Relaxed structures: P63/mmc Tl(10-10) on Cmc21 Bi2SiO5(100)

3 cells of Tl(10-10) on 2 of Bi2SiO5(100), with [0001] along [010]; the film is strained by +1.2% and −1.2% in the plane and +0.1% along its normal. The learned potential PET-MAD placed the film on the substrate, for up to three pairs of terminations. DFT then relaxed up to 6 Å on each side of the interface, with the rest of the substrate held and the rest of the film rigid, and the same atoms of each slab alone.

The interface (Bi24O60Si12Tl24), relaxed in r2SCAN+rVV10:
120
Lattice="0 5.467 0 -10.6202 0 0 0 0 48" pbc="T T F"
O -6.288 0.545 6.732
O -0.978 0.545 6.732
O -8.944 4.925 6.733
O -3.634 4.925 6.733
Bi -8.044 0.997 7.721
Bi -2.734 0.997 7.721
Bi -5.391 4.471 7.719
Bi -0.081 4.471 7.719
O -10.123 0.622 9.157
O -4.813 0.622 9.157
O -7.466 4.851 9.159
O -2.156 4.851 9.159
O -6.48 2.574 10.063
O -1.17 2.574 10.063
O -9.137 2.9 10.063
O -3.826 2.9 10.063
Si -10.352 1.761 10.275
Si -5.041 1.761 10.275
Si -7.697 3.71 10.275
Si -2.386 3.71 10.275
O -10.281 1.185 11.781
O -4.971 1.185 11.781
O -7.626 4.289 11.779
O -2.316 4.289 11.779
Bi -7.944 1.211 12.794
Bi -2.634 1.211 12.794
Bi -10.599 4.256 12.794
Bi -5.289 4.256 12.794
O -6.515 0.052 14.076
O -1.204 0.052 14.076
O -9.17 2.681 14.088
O -3.86 2.681 14.088
O -6.515 2.786 14.088
O -1.204 2.786 14.088
O -9.17 5.415 14.076
O -3.86 5.415 14.076
Bi -10.599 1.523 15.371
Bi -5.289 1.523 15.371
Bi -7.944 3.944 15.371
Bi -2.634 3.944 15.371
O -7.573 1.783 16.477
O -2.263 1.783 16.477
O -10.228 3.684 16.477
O -4.918 3.684 16.477
O -9.098 0.13 17.866
O -3.788 0.13 17.866
Si -7.682 0.979 17.866
Si -2.372 0.979 17.866
Si -10.337 4.488 17.866
Si -5.027 4.488 17.866
O -6.443 5.337 17.866
O -1.133 5.337 17.866
O -7.573 1.783 19.255
O -2.263 1.783 19.255
O -10.228 3.684 19.255
O -4.918 3.684 19.255
Bi -10.599 1.523 20.361
Bi -5.289 1.523 20.361
Bi -7.944 3.944 20.361
Bi -2.634 3.944 20.361
O -9.17 2.681 21.644
O -3.86 2.681 21.644
O -6.515 2.786 21.644
O -1.204 2.786 21.644
O -6.515 0.052 21.655
O -1.204 0.052 21.655
O -9.17 5.415 21.655
O -3.86 5.415 21.655
Bi -7.944 1.211 22.938
Bi -2.634 1.211 22.938
Bi -10.599 4.256 22.938
Bi -5.289 4.256 22.938
O -10.32 0.979 24.028
O -4.874 1.058 23.975
O -2.363 4.288 23.951
O -7.541 4.597 24.131
Si -5.033 1.739 25.43
Si -10.34 1.769 25.427
O -6.443 2.605 25.414
O -9.096 2.86 25.359
Si -7.675 3.687 25.446
Si -2.394 3.653 25.431
O -1.111 2.619 25.594
O -3.763 2.773 25.667
O -2.174 4.781 26.58
O -5.168 0.711 26.664
O -10.063 0.908 26.762
O -7.697 4.391 26.901
Bi -7.373 0.821 27.796
Bi -10.443 4.63 27.906
Bi -3.243 0.319 28.14
O -3.724 3.907 28.883
O -1.226 0.105 29.142
O -8.95 0.021 29.163
O -6.04 0.201 29.309
Bi -5.717 3.567 29.436
Tl -10.396 1.684 30.451
Tl -3.375 1.892 31.317
Tl -6.948 1.532 31.632
Tl -8.768 4.401 31.849
Tl -1.575 4.594 31.762
Tl -4.974 4.572 32.387
Tl -1.61 1.816 34.047
Tl -8.884 1.777 34.221
Tl -5.157 1.873 34.364
Tl -10.532 4.517 35.124
Tl -7.06 4.553 35.124
Tl -3.279 4.596 35.149
Tl -7.097 1.781 37.193
Tl -3.557 1.781 37.193
Tl -0.017 1.781 37.193
Tl -8.865 4.511 38.127
Tl -5.325 4.511 38.127
Tl -1.785 4.511 38.127
Tl -8.879 1.78 40.216
Tl -5.339 1.78 40.216
Tl -1.799 1.78 40.216
Tl -7.099 4.513 41.144
Tl -3.559 4.513 41.144
Tl -0.019 4.513 41.144

The strained slab of P63/mmc Tl(10-10) alone (Tl24), relaxed in r2SCAN+rVV10:
24
Lattice="0 5.467 0 -10.6202 0 0 0 0 23.04" pbc="T T F"
Tl -10.155 1.799 6.591
Tl -6.615 1.799 6.591
Tl -3.075 1.798 6.592
Tl -8.389 4.531 7.465
Tl -4.849 4.531 7.465
Tl -1.308 4.531 7.466
Tl -8.5 1.795 9.537
Tl -4.96 1.795 9.536
Tl -1.42 1.795 9.537
Tl -10.252 4.526 10.479
Tl -6.711 4.526 10.479
Tl -3.172 4.526 10.479
Tl -7.101 1.785 12.541
Tl -3.561 1.785 12.541
Tl -0.021 1.785 12.541
Tl -8.869 4.515 13.476
Tl -5.329 4.515 13.476
Tl -1.789 4.515 13.476
Tl -8.883 1.784 15.565
Tl -5.343 1.784 15.565
Tl -1.803 1.784 15.565
Tl -7.103 4.517 16.492
Tl -3.563 4.517 16.492
Tl -0.023 4.517 16.492
